Relaxed structures: I41/amd CaCrO4(100) on P-3m1 Pd3P2S8(0001)

2 cells of CaCrO4(100) on 2 of Pd3P2S8(0001), with [010] along [11-20]; the film is strained by −4.9% and −5.0% in the plane and +2.2% along its normal. The learned potential PET-MAD placed the film on the substrate, for up to three pairs of terminations. DFT then relaxed up to 6 Å on each side of the interface, with the rest of the substrate held and the rest of the film rigid, and the same atoms of each slab alone.

The interface (20 Ca, 20 Cr, 80 O, 12 P, 18 Pd and 48 S atoms), relaxed in r2SCAN+rVV10:
198
Lattice="6.8632 0 0 0 11.8874 0 0 0 56" pbc="T T F"
S 3.428 1.979 7.016
S 6.86 7.923 7.016
P 3.432 1.985 8.913
P 0 7.929 8.913
S 1.843 1.07 9.981
S 5.018 1.069 9.983
S 3.434 3.817 9.981
S 1.586 7.013 9.983
S 5.274 7.013 9.981
S 0.002 9.76 9.981
Pd 3.429 0 11.336
Pd 1.711 2.977 11.335
Pd 5.149 2.975 11.339
Pd 6.86 5.944 11.336
Pd 1.717 8.919 11.339
Pd 5.143 8.921 11.335
S 0.001 2.13 12.688
S 1.585 4.881 12.688
S 5.276 4.881 12.692
S 3.433 8.074 12.688
S 1.844 10.824 12.692
S 5.016 10.825 12.688
P 0 3.962 13.751
P 3.432 9.906 13.751
S 3.432 1.981 14.275
S 0 7.925 14.275
S 0 3.962 15.657
S 3.432 9.906 15.657
P 3.432 1.981 16.181
P 0 7.925 16.181
S 1.845 1.065 17.235
S 5.018 1.065 17.235
S 3.432 3.813 17.235
S 1.586 7.009 17.235
S 5.277 7.009 17.235
S 0 9.756 17.235
Pd 3.432 0 18.596
Pd 1.716 2.972 18.596
Pd 5.147 2.972 18.596
Pd 0 5.944 18.596
Pd 1.716 8.915 18.596
Pd 5.147 8.915 18.596
S 0 2.131 19.958
S 1.586 4.878 19.958
S 5.277 4.878 19.958
S 3.432 8.075 19.958
S 1.845 10.822 19.958
S 5.018 10.822 19.958
P 0 3.962 21.012
P 3.432 9.906 21.012
S 3.432 1.981 21.535
S 0 7.925 21.535
S 0 3.962 22.918
S 3.432 9.906 22.918
P 3.432 1.981 23.441
P 0 7.925 23.441
S 1.842 1.062 24.497
S 5.023 1.064 24.496
S 3.429 3.815 24.498
S 1.588 7.002 24.493
S 5.272 7.007 24.492
S 0.001 9.76 24.493
Pd 6.859 5.939 25.848
Pd 1.719 8.915 25.848
Pd 5.145 8.917 25.849
Pd 3.433 11.882 25.849
Pd 1.71 2.973 25.856
Pd 5.148 2.973 25.854
S 6.861 2.138 27.221
S 1.584 4.879 27.212
S 5.266 4.882 27.208
S 3.432 8.075 27.207
S 1.844 10.818 27.206
S 5.024 10.821 27.21
P 6.853 3.981 28.275
P 3.435 9.911 28.269
S 6.845 4.042 30.169
S 3.42 9.933 30.162
O 5.259 0.757 31.672
O 1.466 1.364 31.716
O 4.915 6.701 31.655
O 1.732 7.314 31.698
O 3.836 2.842 32.57
O 6.295 8.792 32.615
O 0.392 5.281 32.808
O 2.857 11.222 32.751
Cr 5.061 1.786 32.889
Cr 5.063 7.728 32.879
Cr 1.617 0.387 32.979
Cr 1.643 6.334 32.962
O 6.352 2.771 33.124
Ca 1.685 3.336 33.071
Ca 5.097 4.769 33.063
O 2.934 5.333 33.083
O 3.765 8.714 33.055
Ca 1.578 9.283 33.082
Ca 5.02 10.717 33.06
O 0.329 11.283 33.183
O 4.801 0.905 34.247
O 5.265 6.848 34.246
O 1.843 1.322 34.306
O 1.494 7.263 34.305
O 1.657 3.81 35.358
O 4.968 4.351 35.353
O 1.708 9.753 35.362
O 5.058 10.294 35.35
Ca 5.058 0.426 36.613
Ca 1.632 1.792 36.645
O 6.333 2.381 36.555
O 0.344 5.776 36.622
Ca 5.059 6.37 36.616
Ca 1.642 7.734 36.648
O 6.355 8.322 36.62
O 0.357 11.724 36.584
Cr 5.058 3.386 36.667
Cr 1.619 4.772 36.672
O 2.908 5.762 36.713
O 3.794 8.34 36.689
Cr 5.084 9.33 36.666
Cr 1.632 10.717 36.673
O 3.777 2.395 36.752
O 2.919 11.702 36.752
O 1.551 3.837 37.997
O 5.146 4.312 37.997
O 1.551 9.781 37.997
O 5.146 10.255 37.997
O 4.984 0.867 38.984
O 1.715 1.343 38.985
O 4.984 6.81 38.984
O 1.715 7.286 38.985
Cr 1.621 0.422 40.334
Cr 5.079 1.785 40.335
O 3.818 2.786 40.337
O 6.377 2.788 40.337
Ca 1.648 3.386 40.335
Ca 5.052 4.765 40.336
O 0.324 5.362 40.332
O 2.883 5.366 40.332
Cr 1.621 6.366 40.334
Cr 5.079 7.729 40.335
O 3.818 8.729 40.337
O 6.377 8.732 40.337
Ca 1.648 9.329 40.335
Ca 5.052 10.709 40.336
O 0.324 11.306 40.332
O 2.883 11.31 40.332
O 4.982 0.866 41.686
O 1.715 1.34 41.686
O 4.982 6.809 41.686
O 1.715 7.284 41.686
O 1.552 3.838 42.673
O 5.147 4.314 42.674
O 1.552 9.782 42.673
O 5.147 10.258 42.674
O 3.787 2.388 43.901
O 2.916 5.762 43.903
O 3.787 8.332 43.901
O 2.916 11.705 43.903
Ca 5.063 0.419 44.037
Ca 1.638 1.787 44.035
Cr 5.063 3.382 43.998
Cr 1.639 4.769 43.998
Ca 5.063 6.363 44.037
Ca 1.638 7.731 44.035
Cr 5.063 9.326 43.998
Cr 1.639 10.713 43.998
O 6.347 2.389 44.108
O 0.356 5.762 44.11
O 6.346 8.333 44.108
O 0.356 11.706 44.11
O 1.741 3.81 45.312
O 4.957 4.34 45.313
O 1.741 9.754 45.312
O 4.957 10.284 45.313
O 4.924 0.906 46.394
O 1.79 1.298 46.391
O 4.924 6.85 46.394
O 1.79 7.242 46.391
Ca 1.66 3.362 47.583
Ca 5.055 4.779 47.586
Ca 1.66 9.305 47.583
Ca 5.055 10.723 47.586
O 6.35 2.808 47.667
O 0.366 5.334 47.656
O 6.35 8.751 47.667
O 0.366 11.278 47.656
Cr 1.645 0.409 47.763
Cr 5.069 1.789 47.769
Cr 1.645 6.352 47.763
Cr 5.069 7.733 47.769
O 3.808 2.814 47.986
O 2.908 5.328 47.977
O 3.808 8.758 47.986
O 2.908 11.271 47.977
O 5.198 0.765 48.994
O 1.513 1.428 48.991
O 5.198 6.709 48.994
O 1.513 7.372 48.991

The strained slab of I41/amd CaCrO4(100) alone (20 Ca, 20 Cr and 80 O atoms), relaxed in r2SCAN+rVV10:
120
Lattice="6.8632 0 0 0 11.8874 0 0 0 30.72" pbc="T T F"
O 4.886 0.788 6.709
O 1.81 1.414 6.709
O 5.275 6.734 6.727
O 1.421 7.355 6.727
O 6.28 2.877 7.633
O 2.841 5.271 7.613
O 3.855 8.818 7.612
O 0.417 11.213 7.635
Cr 1.639 0.392 7.931
Cr 5.058 1.81 7.93
Cr 1.626 6.334 7.946
Cr 5.07 7.755 7.945
O 3.763 2.791 8.142
Ca 1.572 3.346 8.094
Ca 5 4.802 8.09
Ca 1.696 9.288 8.09
Ca 5.124 10.743 8.094
O 2.934 11.298 8.141
O 0.335 5.355 8.199
O 6.362 8.734 8.198
O 5.299 0.913 9.284
O 1.399 1.29 9.284
O 4.789 6.857 9.29
O 1.907 7.233 9.29
O 1.716 3.8 10.379
O 5.066 4.348 10.376
O 1.635 9.745 10.376
O 4.98 10.292 10.379
Ca 5.058 0.424 11.642
Ca 1.641 1.782 11.643
O 0.363 5.775 11.594
Ca 5.061 6.367 11.641
Ca 1.638 7.727 11.642
O 6.336 8.319 11.592
O 3.794 2.394 11.713
O 6.356 2.376 11.656
Cr 5.086 3.383 11.691
Cr 1.637 4.767 11.691
Cr 5.062 9.327 11.692
Cr 1.613 10.71 11.69
O 0.342 11.717 11.654
O 2.905 11.7 11.713
O 2.922 5.753 11.774
O 3.777 8.34 11.776
O 1.552 3.838 13.018
O 5.148 4.312 13.019
O 1.552 9.782 13.018
O 5.148 10.256 13.019
O 4.985 0.867 14.006
O 1.716 1.343 14.007
O 4.985 6.811 14.006
O 1.716 7.287 14.007
Cr 1.622 0.423 15.356
Cr 5.08 1.786 15.357
O 3.819 2.787 15.358
O 6.378 2.789 15.359
Ca 1.649 3.386 15.357
Ca 5.053 4.766 15.358
O 0.325 5.363 15.354
O 2.884 5.367 15.354
Cr 1.622 6.366 15.356
Cr 5.08 7.73 15.357
O 3.819 8.73 15.358
O 6.378 8.732 15.359
Ca 1.649 9.33 15.357
Ca 5.053 10.709 15.358
O 0.325 11.306 15.354
O 2.884 11.311 15.354
O 4.984 0.866 16.707
O 1.716 1.341 16.708
O 4.984 6.81 16.707
O 1.716 7.284 16.708
O 1.553 3.839 17.695
O 5.148 4.315 17.695
O 1.553 9.783 17.695
O 5.148 10.259 17.695
O 3.788 2.389 18.923
O 2.917 5.762 18.925
O 3.788 8.333 18.923
O 2.917 11.706 18.925
Cr 5.064 3.383 19.02
Cr 1.64 4.77 19.02
Cr 5.064 9.326 19.02
Cr 1.64 10.713 19.02
Ca 5.064 0.42 19.059
Ca 1.639 1.788 19.057
O 6.348 2.39 19.13
O 0.357 5.763 19.131
Ca 5.064 6.364 19.059
Ca 1.639 7.731 19.057
O 6.348 8.334 19.13
O 0.357 11.706 19.131
O 1.742 3.811 20.334
O 4.958 4.34 20.335
O 1.742 9.754 20.334
O 4.958 10.284 20.335
O 4.925 0.907 21.415
O 1.791 1.299 21.413
O 4.925 6.85 21.415
O 1.791 7.243 21.413
Ca 1.661 3.362 22.605
Ca 5.056 4.78 22.608
Ca 1.661 9.306 22.605
Ca 5.056 10.723 22.608
O 6.351 2.808 22.689
O 0.367 5.335 22.677
O 6.351 8.752 22.689
O 0.367 11.278 22.677
Cr 1.647 0.409 22.784
Cr 5.07 1.79 22.791
Cr 1.647 6.353 22.784
Cr 5.07 7.734 22.791
O 3.809 2.815 23.008
O 2.909 5.329 22.999
O 3.809 8.759 23.008
O 2.909 11.272 22.999
O 5.199 0.766 24.016
O 1.514 1.429 24.012
O 5.199 6.709 24.016
O 1.514 7.372 24.012
